Relaxed crystal structures

MgCl2 (I-42d), relaxed in r2SCAN:
{"group": "I-42d", "cell": {"a": 5.654, "c": 10.833}, "sites": [["Mg", "4a", 0, 0, 0], ["Cl", "8d", 0.2294, 0.25, 0.125]]}

MgZnCl4 (I-4), relaxed in r2SCAN:
{"group": "I-4", "cell": {"a": 5.606, "c": 10.42}, "sites": [["Mg", "2a", 0, 0, 0], ["Zn", "2c", 0, 0.5, 0.25], ["Cl", "8g", 0.2318, 0.259, 0.1265]]}

Mg2ZnCl6 (I-42d), relaxed in r2SCAN:
{"group": "I-42d", "cell": {"a": 5.619, "c": 31.691}, "sites": [["Zn", "4a", 0, 0, 0], ["Mg", "8c", 0, 0, 0.3318], ["Cl", "8d", 0.7295, 0.25, 0.125], ["Cl", "16e", 0.2414, 0.232, 0.0403]]}

Mg2ZnCl6 (P-31m), relaxed in r2SCAN:
{"group": "P-31m", "cell": {"a": 6.254, "c": 6.095}, "sites": [["Zn", "1a", 0, 0, 0], ["Mg", "2c", "1/3", "2/3", 0], ["Cl", "6k", 0.3292, 0, 0.2242]]}

Mg2ZnCl6 (Cm), relaxed in r2SCAN:
{"group": "Cm", "cell": {"a": 6.357, "b": 11.064, "c": 6.245, "beta": 111.04}, "sites": [["Mg", "4b", 0, 0.3275, 0], ["Zn", "2a", 0.12, 0, 0.3735], ["Cl", "2a", 0.736, 0, 0.2697], ["Cl", "4b", 0.2653, 0.1698, 0.2713], ["Cl", "2a", 0.2568, 0, 0.7744], ["Cl", "4b", 0.7499, 0.1728, 0.7952]]}
